Relaxed structures: Ba2SrB2O6

Films of Ba2SrB2O6 were cut with (010) or (100) faces. Each has the bulk's composition, and bare surfaces. Indices refer to the conventional cell of the ordered crystal (C2/m). The in-plane lattice was held at the bulk's, and all atoms relaxed.

Ba2SrB2O6 (C2/m), relaxed in HSE06 (our DFT code):
{"group": "C2/m", "cell": {"a": 9.786, "b": 5.474, "c": 6.948, "beta": 119.25}, "sites": [["B", "4i", 0.051, 0.5, 0.7458], ["Ba", "4i", 0.2051, 0, 0.6811], ["O", "4i", 0.211, 0.5, 0.8343], ["O", "8j", 0.0311, 0.2824, 0.2936], ["Sr", "2a", 0, 0, 0]]}

Ba2SrB2O6 (C2/m), relaxed in N12 (VASP):
{"group": "C2/m", "cell": {"a": 9.737, "b": 5.449, "c": 6.869, "beta": 119.45}, "sites": [["B", "4i", 0.051, 0.5, 0.7448], ["Ba", "4i", 0.2053, 0, 0.6804], ["O", "4i", 0.2111, 0.5, 0.8342], ["O", "8j", 0.0312, 0.2827, 0.2948], ["Sr", "2a", 0, 0, 0]]}

The (100) surface of Ba2SrB2O6 (C2/m), 8.5 Å film, relaxed in HSE06 (our DFT code):
22
Lattice="6.9386 0 0 0 5.4763 0 0 0 20.8386" pbc="T T F"
O 0.016 0 6.414
Ba 6.115 2.738 6.688
B 0.414 0 7.7
O 4.422 1.222 8.138
O 4.422 4.255 8.138
Sr 2.54 2.738 8.327
O 0.633 1.202 8.406
O 0.633 4.274 8.406
B 4.552 0 8.767
Ba 5.7 2.738 10.149
O 4.766 0 10.15
Ba 1.642 0 10.689
O 2.577 2.738 10.688
B 2.791 2.738 12.071
O 6.709 1.536 12.433
O 6.709 3.94 12.433
Sr 4.803 0 12.512
O 2.921 1.517 12.701
O 2.921 3.96 12.701
B 6.929 2.738 13.139
Ba 1.228 0 14.15
O 0.388 2.738 14.424

The (100) surface of Ba2SrB2O6 (C2/m), 8.5 Å film, relaxed in PBEsol (our DFT code):
22
Lattice="6.8363 0 0 0 5.4533 0 0 0 20.8386" pbc="T T F"
O 6.798 0 6.445
Ba 5.984 2.727 6.708
B 0.347 0 7.74
O 4.324 1.227 8.13
O 4.324 4.227 8.13
Sr 2.46 2.727 8.346
O 0.563 1.209 8.453
O 0.563 4.245 8.453
B 4.457 0 8.763
Ba 5.602 2.727 10.142
O 4.667 0 10.154
Ba 1.632 0 10.697
O 2.568 2.727 10.684
B 2.778 2.727 12.075
O 6.671 1.518 12.385
O 6.671 3.935 12.385
Sr 4.774 0 12.492
O 2.91 1.5 12.708
O 2.91 3.953 12.708
B 0.051 2.727 13.098
Ba 1.25 0 14.13
O 0.436 2.727 14.394

The (100) surface of Ba2SrB2O6 (C2/m), 8.5 Å film, relaxed in r2SCAN (our DFT code):
22
Lattice="6.8934 0 0 0 5.4942 0 0 0 20.8386" pbc="T T F"
O 6.87 0 6.417
Ba 6.035 2.747 6.674
B 0.366 0 7.709
O 4.357 1.223 8.132
O 4.357 4.272 8.132
Sr 2.485 2.747 8.326
O 0.582 1.206 8.418
O 0.582 4.288 8.418
B 4.495 0 8.762
O 4.723 0 10.148
Ba 5.65 2.747 10.15
Ba 1.645 0 10.689
O 2.572 2.747 10.691
B 2.799 2.747 12.076
O 6.713 1.541 12.421
O 6.713 3.953 12.421
Sr 4.81 0 12.513
O 2.938 1.524 12.707
O 2.938 3.97 12.707
B 0.035 2.747 13.13
Ba 1.259 0 14.164
O 0.425 2.747 14.421

The (100) surface of Ba2SrB2O6 (C2/m), 8.5 Å film, relaxed in N12 (VASP):
22
Lattice="6.8693 0 0 0 5.4481 0 0 0 20.8386" pbc="T T F"
O 6.715 0 6.3
Ba 6.044 2.724 6.705
B 0.436 0 7.502
O 0.74 1.191 8.169
O 0.74 4.257 8.169
O 4.469 1.217 8.421
Sr 2.59 2.724 8.365
O 4.469 4.231 8.421
B 4.777 0 8.965
O 5.41 0 10.213
Ba 5.971 2.724 10.225
Ba 1.298 0 10.614
O 1.859 2.724 10.626
B 2.492 2.724 11.874
O 2.8 1.507 12.418
O 2.8 3.941 12.418
Sr 4.679 0 12.474
O 6.529 1.533 12.67
O 6.529 3.916 12.67
B 6.833 2.724 13.337
Ba 1.225 0 14.134
O 0.554 2.724 14.539
